Relaxed structures from a DFT study of BOC(CF3)(CHC(CF3)(O)) adsorbed on Rh(211)

They can include metastable forms and reference structures, such as a clean host or a free molecule. Learned potentials proposed many of the starting structures, and made any amorphous part.

A slab (BC5F6HO2Rh120), relaxed in rev-vdW-DF2 with the first 60 atoms held:
135
Lattice="13.4753 0 0 -2.6951 13.2031 0 0 0 25" pbc="T T F"
Rh 6.738 0 6
Rh -0.27 1.32 6
Rh 6.199 2.641 6
Rh -0.808 3.961 6
Rh 5.66 5.281 6
Rh -1.347 6.601 6
Rh 5.121 7.922 6
Rh -1.887 9.242 6
Rh 4.582 10.562 6
Rh -2.426 11.883 6
Rh 2.156 0.44 6.778
Rh 8.624 1.76 6.778
Rh 1.617 3.081 6.778
Rh 8.085 4.401 6.778
Rh 1.078 5.721 6.778
Rh 7.546 7.042 6.778
Rh 0.539 8.362 6.778
Rh 7.007 9.682 6.778
Rh 0 11.002 6.778
Rh 6.468 12.323 6.778
Rh 11.05 0.88 7.556
Rh 4.043 2.2 7.556
Rh 10.511 3.521 7.556
Rh 3.504 4.841 7.556
Rh 9.972 6.161 7.556
Rh 2.965 7.482 7.556
Rh 9.433 8.802 7.556
Rh 2.426 10.122 7.556
Rh 8.894 11.443 7.556
Rh 1.887 12.763 7.556
Rh 0 0 8.334
Rh 6.468 1.32 8.334
Rh -0.539 2.641 8.334
Rh 5.929 3.961 8.334
Rh -1.078 5.281 8.334
Rh 5.39 6.601 8.334
Rh -1.617 7.922 8.334
Rh 4.851 9.242 8.334
Rh -2.156 10.562 8.334
Rh 4.312 11.883 8.334
Rh 8.894 0.44 9.112
Rh 1.887 1.76 9.112
Rh 8.355 3.081 9.112
Rh 1.347 4.401 9.112
Rh 7.816 5.721 9.112
Rh 0.808 7.042 9.112
Rh 7.277 8.362 9.112
Rh 0.27 9.682 9.112
Rh 6.738 11.002 9.112
Rh -0.269 12.323 9.112
Rh 4.312 0.88 9.89
Rh 10.78 2.2 9.89
Rh 3.773 3.521 9.89
Rh 10.241 4.841 9.89
Rh 3.234 6.161 9.89
Rh 9.702 7.482 9.89
Rh 2.695 8.802 9.89
Rh 9.163 10.122 9.89
Rh 2.156 11.443 9.89
Rh 8.624 12.763 9.89
Rh 6.744 -0.001 10.634
Rh 6.181 2.637 10.648
Rh 5.641 5.276 10.648
Rh 11.57 9.226 10.639
Rh 13.181 1.317 10.655
Rh 12.642 3.952 10.655
Rh 12.106 6.594 10.653
Rh 5.101 7.917 10.651
Rh 4.564 10.558 10.65
Rh 11.032 11.879 10.673
Rh 2.128 0.428 11.398
Rh 8.604 1.749 11.392
Rh 1.581 3.066 11.395
Rh 8.056 4.395 11.39
Rh 1.042 5.71 11.39
Rh 7.516 7.043 11.393
Rh 0.501 8.357 11.395
Rh 6.975 9.682 11.409
Rh -0.029 10.999 11.395
Rh 6.447 12.302 11.427
Rh 11.066 0.854 12.223
Rh 4.039 2.195 12.175
Rh 10.512 3.508 12.183
Rh 3.499 4.839 12.173
Rh 9.967 6.169 12.182
Rh 2.957 7.478 12.172
Rh 9.435 8.823 12.2
Rh 2.415 10.123 12.175
Rh 8.886 11.45 12.177
Rh 1.925 12.767 12.152
Rh 6.456 1.33 13.021
Rh -0.533 2.63 13.035
Rh 5.927 3.963 13.031
Rh -1.078 5.277 13.039
Rh 5.381 6.591 13.026
Rh -1.615 7.922 13.029
Rh 4.835 9.227 13.024
Rh 4.307 11.882 13.022
Rh 11.274 10.531 13.088
Rh 10.777 13.2 13.14
Rh 8.839 0.47 13.68
Rh 1.885 1.776 13.706
Rh 8.333 3.09 13.687
Rh 1.335 4.401 13.692
Rh 7.801 5.718 13.691
Rh 0.794 7.032 13.691
Rh 7.255 8.319 13.678
Rh 0.268 9.663 13.702
Rh 6.676 10.987 13.738
Rh -0.239 12.329 13.733
Rh 4.267 0.873 14.41
Rh 10.699 2.215 14.421
Rh 3.722 3.515 14.411
Rh 10.182 4.83 14.411
Rh 3.18 6.15 14.409
Rh 9.651 7.452 14.422
Rh 2.642 8.782 14.411
Rh 2.115 11.427 14.41
Rh 9.098 10.125 14.531
Rh 8.499 12.803 14.518
B -1.965 11.854 14.71
O 7.218 10.636 15.756
O -2.223 11.577 16.016
C 9.966 11 16.229
C 7.609 11.841 16.252
F 5.358 12.649 16.436
C 8.989 12.096 16.487
F 11.008 8.993 17.021
C 6.548 12.554 17.079
H 9.307 12.924 17.13
F 9.631 0.606 17.416
C 10.133 9.974 17.356
F 8.956 9.391 17.674
F 6.325 11.872 18.227
F 10.61 10.566 18.481

A slab (BC5F6HO2Rh120), relaxed in rev-vdW-DF2 with the first 60 atoms held:
135
Lattice="13.4753 0 0 -2.6951 13.2031 0 0 0 25" pbc="T T F"
Rh 6.738 0 6
Rh -0.27 1.32 6
Rh 6.199 2.641 6
Rh -0.808 3.961 6
Rh 5.66 5.281 6
Rh -1.347 6.601 6
Rh 5.121 7.922 6
Rh -1.887 9.242 6
Rh 4.582 10.562 6
Rh -2.426 11.883 6
Rh 2.156 0.44 6.778
Rh 8.624 1.76 6.778
Rh 1.617 3.081 6.778
Rh 8.085 4.401 6.778
Rh 1.078 5.721 6.778
Rh 7.546 7.042 6.778
Rh 0.539 8.362 6.778
Rh 7.007 9.682 6.778
Rh 0 11.002 6.778
Rh 6.468 12.323 6.778
Rh 11.05 0.88 7.556
Rh 4.043 2.2 7.556
Rh 10.511 3.521 7.556
Rh 3.504 4.841 7.556
Rh 9.972 6.161 7.556
Rh 2.965 7.482 7.556
Rh 9.433 8.802 7.556
Rh 2.426 10.122 7.556
Rh 8.894 11.443 7.556
Rh 1.887 12.763 7.556
Rh 0 0 8.334
Rh 6.468 1.32 8.334
Rh -0.539 2.641 8.334
Rh 5.929 3.961 8.334
Rh -1.078 5.281 8.334
Rh 5.39 6.601 8.334
Rh -1.617 7.922 8.334
Rh 4.851 9.242 8.334
Rh -2.156 10.562 8.334
Rh 4.312 11.883 8.334
Rh 8.894 0.44 9.112
Rh 1.887 1.76 9.112
Rh 8.355 3.081 9.112
Rh 1.347 4.401 9.112
Rh 7.816 5.721 9.112
Rh 0.808 7.042 9.112
Rh 7.277 8.362 9.112
Rh 0.27 9.682 9.112
Rh 6.738 11.002 9.112
Rh -0.269 12.323 9.112
Rh 4.312 0.88 9.89
Rh 10.78 2.2 9.89
Rh 3.773 3.521 9.89
Rh 10.241 4.841 9.89
Rh 3.234 6.161 9.89
Rh 9.702 7.482 9.89
Rh 2.695 8.802 9.89
Rh 9.163 10.122 9.89
Rh 2.156 11.443 9.89
Rh 8.624 12.763 9.89
Rh 6.18 2.636 10.64
Rh 12.644 3.958 10.65
Rh 12.114 6.599 10.647
Rh 5.103 7.923 10.644
Rh 11.581 9.24 10.641
Rh 11.028 11.878 10.65
Rh 13.181 1.314 10.65
Rh 5.644 5.281 10.655
Rh 4.566 10.554 10.658
Rh 4.026 13.2 10.653
Rh 2.123 0.433 11.391
Rh 8.588 1.766 11.395
Rh 1.581 3.07 11.396
Rh 8.047 4.418 11.427
Rh 1.045 5.714 11.396
Rh 7.509 7.041 11.438
Rh 0.513 8.356 11.391
Rh 6.978 9.651 11.432
Rh -0.029 10.997 11.392
Rh 6.443 12.307 11.392
Rh 11.044 0.872 12.174
Rh 4.037 2.203 12.179
Rh 10.505 3.535 12.176
Rh 3.489 4.837 12.167
Rh 9.961 6.186 12.2
Rh 2.958 7.478 12.179
Rh 9.431 8.799 12.164
Rh 2.425 10.122 12.182
Rh 8.899 11.415 12.202
Rh 1.886 12.766 12.18
Rh 6.466 1.329 13.032
Rh 12.933 2.644 13.035
Rh -1.076 5.289 13.031
Rh 5.374 6.587 13.049
Rh -1.613 7.931 13.014
Rh 4.838 9.245 13.031
Rh -2.146 10.563 13.021
Rh 4.306 11.892 13.033
Rh 10.772 13.194 13.027
Rh 5.938 3.963 13.062
Rh 8.876 0.443 13.69
Rh 1.846 1.738 13.687
Rh 8.358 3.071 13.699
Rh 1.331 4.394 13.695
Rh 0.771 7.045 13.687
Rh 0.262 9.681 13.692
Rh 6.712 11.028 13.678
Rh -0.279 12.323 13.693
Rh 7.839 5.724 13.835
Rh 7.2 8.367 13.884
Rh 4.242 0.875 14.412
Rh 10.735 2.179 14.408
Rh 3.723 3.513 14.429
Rh 10.245 4.802 14.415
Rh 3.175 6.145 14.432
Rh 9.727 7.493 14.423
Rh 2.628 8.779 14.415
Rh 9.165 10.131 14.436
Rh 2.098 11.432 14.415
Rh 8.567 12.768 14.407
B 5.142 5.142 14.721
C 7.096 6.008 15.78
C 6.796 7.476 15.811
O 5.857 5.302 15.889
H 5.746 7.665 16.061
C 7.645 8.605 16.055
O 8.993 8.641 16.073
F 5.759 10.017 16.59
F 8.025 4.121 16.914
C 7.924 5.468 16.956
F 9.192 5.965 16.988
C 7.019 9.685 16.962
F 7.749 10.821 17.01
F 7.349 5.795 18.138
F 6.953 9.202 18.227

A slab (BC5F6HO2Rh120), relaxed in rev-vdW-DF2 with the first 60 atoms held:
135
Lattice="13.4753 0 0 -2.6951 13.2031 0 0 0 25" pbc="T T F"
Rh 6.738 0 6
Rh -0.27 1.32 6
Rh 6.199 2.641 6
Rh -0.808 3.961 6
Rh 5.66 5.281 6
Rh -1.347 6.601 6
Rh 5.121 7.922 6
Rh -1.887 9.242 6
Rh 4.582 10.562 6
Rh -2.426 11.883 6
Rh 2.156 0.44 6.778
Rh 8.624 1.76 6.778
Rh 1.617 3.081 6.778
Rh 8.085 4.401 6.778
Rh 1.078 5.721 6.778
Rh 7.546 7.042 6.778
Rh 0.539 8.362 6.778
Rh 7.007 9.682 6.778
Rh 0 11.002 6.778
Rh 6.468 12.323 6.778
Rh 11.05 0.88 7.556
Rh 4.043 2.2 7.556
Rh 10.511 3.521 7.556
Rh 3.504 4.841 7.556
Rh 9.972 6.161 7.556
Rh 2.965 7.482 7.556
Rh 9.433 8.802 7.556
Rh 2.426 10.122 7.556
Rh 8.894 11.443 7.556
Rh 1.887 12.763 7.556
Rh 0 0 8.334
Rh 6.468 1.32 8.334
Rh -0.539 2.641 8.334
Rh 5.929 3.961 8.334
Rh -1.078 5.281 8.334
Rh 5.39 6.601 8.334
Rh -1.617 7.922 8.334
Rh 4.851 9.242 8.334
Rh -2.156 10.562 8.334
Rh 4.312 11.883 8.334
Rh 8.894 0.44 9.112
Rh 1.887 1.76 9.112
Rh 8.355 3.081 9.112
Rh 1.347 4.401 9.112
Rh 7.816 5.721 9.112
Rh 0.808 7.042 9.112
Rh 7.277 8.362 9.112
Rh 0.27 9.682 9.112
Rh 6.738 11.002 9.112
Rh -0.269 12.323 9.112
Rh 4.312 0.88 9.89
Rh 10.78 2.2 9.89
Rh 3.773 3.521 9.89
Rh 10.241 4.841 9.89
Rh 3.234 6.161 9.89
Rh 9.702 7.482 9.89
Rh 2.695 8.802 9.89
Rh 9.163 10.122 9.89
Rh 2.156 11.443 9.89
Rh 8.624 12.763 9.89
Rh 12.659 3.958 10.641
Rh 5.641 5.277 10.642
Rh 12.102 6.599 10.649
Rh 11.567 9.237 10.649
Rh 4.023 13.197 10.646
Rh 13.185 1.315 10.65
Rh 6.185 2.636 10.655
Rh 5.102 7.915 10.652
Rh 4.562 10.562 10.652
Rh 11.025 11.879 10.651
Rh 2.121 0.429 11.397
Rh 8.587 1.768 11.434
Rh 1.596 3.076 11.391
Rh 8.053 4.367 11.447
Rh 1.046 5.715 11.392
Rh 7.519 7.02 11.393
Rh 0.505 8.354 11.392
Rh 6.975 9.674 11.386
Rh -0.034 10.995 11.391
Rh 6.432 12.332 11.403
Rh 11.039 0.904 12.198
Rh 4.031 2.197 12.168
Rh 10.506 3.527 12.175
Rh 3.506 4.837 12.181
Rh 9.973 6.129 12.207
Rh 2.962 7.478 12.179
Rh 9.432 8.794 12.173
Rh 2.422 10.123 12.179
Rh 8.884 11.446 12.177
Rh 1.881 12.766 12.18
Rh 13.47 0.005 13.034
Rh -0.516 2.649 13.004
Rh -1.079 5.286 13.017
Rh 5.389 6.601 13.024
Rh -1.614 7.922 13.028
Rh 4.845 9.24 13.034
Rh 11.308 10.553 13.028
Rh 4.303 11.881 13.029
Rh 6.474 1.324 13.08
Rh 5.93 3.956 13.073
Rh 8.893 0.401 13.691
Rh 1.872 1.755 13.693
Rh 1.307 4.407 13.686
Rh 7.804 5.754 13.695
Rh 0.801 7.04 13.692
Rh 7.256 8.367 13.683
Rh 0.254 9.682 13.691
Rh 6.719 10.984 13.689
Rh -0.312 12.3 13.687
Rh 8.334 3.109 13.955
Rh 4.257 0.868 14.43
Rh 10.867 2.135 14.447
Rh 3.713 3.507 14.43
Rh 3.17 6.14 14.412
Rh 9.65 7.498 14.409
Rh 2.634 8.791 14.413
Rh 9.105 10.099 14.411
Rh 2.082 11.435 14.41
Rh 8.581 12.699 14.414
Rh 10.244 4.919 14.463
B 5.66 2.514 14.737
C 7.573 3.244 15.934
C 8.639 2.28 16
O 6.279 2.692 15.969
O 10.749 3.596 16.086
H 8.295 1.249 16.156
C 10.058 2.477 16.326
F 6.667 5.42 16.363
C 7.526 4.481 16.836
F 8.723 5.079 17.019
F 10.201 0.343 17.388
C 10.625 1.635 17.471
F 11.968 1.632 17.483
F 7.077 4.112 18.059
F 10.197 2.119 18.663

A slab (BC5F6HO2Rh120), relaxed in rev-vdW-DF2 with the first 60 atoms held:
135
Lattice="13.4753 0 0 -2.6951 13.2031 0 0 0 25" pbc="T T F"
Rh 6.738 0 6
Rh -0.27 1.32 6
Rh 6.199 2.641 6
Rh -0.808 3.961 6
Rh 5.66 5.281 6
Rh -1.347 6.601 6
Rh 5.121 7.922 6
Rh -1.887 9.242 6
Rh 4.582 10.562 6
Rh -2.426 11.883 6
Rh 2.156 0.44 6.778
Rh 8.624 1.76 6.778
Rh 1.617 3.081 6.778
Rh 8.085 4.401 6.778
Rh 1.078 5.721 6.778
Rh 7.546 7.042 6.778
Rh 0.539 8.362 6.778
Rh 7.007 9.682 6.778
Rh 0 11.002 6.778
Rh 6.468 12.323 6.778
Rh 11.05 0.88 7.556
Rh 4.043 2.2 7.556
Rh 10.511 3.521 7.556
Rh 3.504 4.841 7.556
Rh 9.972 6.161 7.556
Rh 2.965 7.482 7.556
Rh 9.433 8.802 7.556
Rh 2.426 10.122 7.556
Rh 8.894 11.443 7.556
Rh 1.887 12.763 7.556
Rh 0 0 8.334
Rh 6.468 1.32 8.334
Rh -0.539 2.641 8.334
Rh 5.929 3.961 8.334
Rh -1.078 5.281 8.334
Rh 5.39 6.601 8.334
Rh -1.617 7.922 8.334
Rh 4.851 9.242 8.334
Rh -2.156 10.562 8.334
Rh 4.312 11.883 8.334
Rh 8.894 0.44 9.112
Rh 1.887 1.76 9.112
Rh 8.355 3.081 9.112
Rh 1.347 4.401 9.112
Rh 7.816 5.721 9.112
Rh 0.808 7.042 9.112
Rh 7.277 8.362 9.112
Rh 0.27 9.682 9.112
Rh 6.738 11.002 9.112
Rh -0.269 12.323 9.112
Rh 4.312 0.88 9.89
Rh 10.78 2.2 9.89
Rh 3.773 3.521 9.89
Rh 10.241 4.841 9.89
Rh 3.234 6.161 9.89
Rh 9.702 7.482 9.89
Rh 2.695 8.802 9.89
Rh 9.163 10.122 9.89
Rh 2.156 11.443 9.89
Rh 8.624 12.763 9.89
Rh 6.737 -0.001 10.637
Rh 13.179 1.327 10.631
Rh 5.102 7.917 10.649
Rh 11.567 9.235 10.648
Rh 6.181 2.636 10.651
Rh 12.642 3.958 10.651
Rh 5.641 5.276 10.651
Rh 12.105 6.599 10.653
Rh 4.562 10.56 10.651
Rh 11.025 11.878 10.669
Rh 2.128 0.429 11.4
Rh 8.602 1.749 11.395
Rh 1.583 3.068 11.393
Rh 8.058 4.39 11.391
Rh 1.043 5.714 11.39
Rh 7.516 7.037 11.391
Rh 0.503 8.361 11.395
Rh 6.977 9.679 11.4
Rh -0.036 11.001 11.407
Rh 6.449 12.311 11.403
Rh 11.06 0.85 12.211
Rh 4.045 2.196 12.176
Rh 10.511 3.504 12.185
Rh 3.5 4.84 12.172
Rh 9.968 6.173 12.184
Rh 2.962 7.482 12.173
Rh 9.43 8.826 12.198
Rh 2.419 10.127 12.175
Rh 8.883 11.421 12.226
Rh 1.913 12.77 12.156
Rh 6.466 1.326 13.031
Rh -0.53 2.643 13.014
Rh 5.93 3.963 13.034
Rh -1.079 5.286 13.037
Rh 5.386 6.596 13.033
Rh -1.611 7.936 13.024
Rh 4.839 9.235 13.026
Rh 4.306 11.894 13.034
Rh 13.468 0.019 13.055
Rh -2.156 10.561 13.134
Rh 8.868 0.443 13.697
Rh 1.893 1.782 13.703
Rh 8.342 3.074 13.688
Rh 1.335 4.404 13.69
Rh 7.799 5.71 13.684
Rh 0.799 7.036 13.691
Rh 7.241 8.338 13.681
Rh 0.277 9.666 13.709
Rh 6.675 10.995 13.694
Rh -0.252 12.321 13.767
Rh 4.269 0.873 14.411
Rh 10.723 2.207 14.419
Rh 3.724 3.52 14.411
Rh 10.178 4.825 14.406
Rh 3.181 6.15 14.411
Rh 9.645 7.434 14.409
Rh 2.647 8.784 14.412
Rh 2.114 11.429 14.413
Rh 9.063 10.038 14.499
Rh 8.598 12.795 14.517
B -2.095 12.073 14.706
O -2.455 12.203 16.026
C 9.777 12.814 16.26
F 0.112 1.72 16.448
O 9.612 9.812 16.475
C 8.554 10.577 16.524
C 8.607 12.042 16.558
F 6.155 10.603 16.69
F 7.147 8.654 16.843
C 12.681 0.908 17.03
C 7.277 9.964 17.122
H 7.796 12.552 17.086
F 11.516 1.61 17.158
F 13.123 0.646 18.284
F 7.306 10.092 18.474
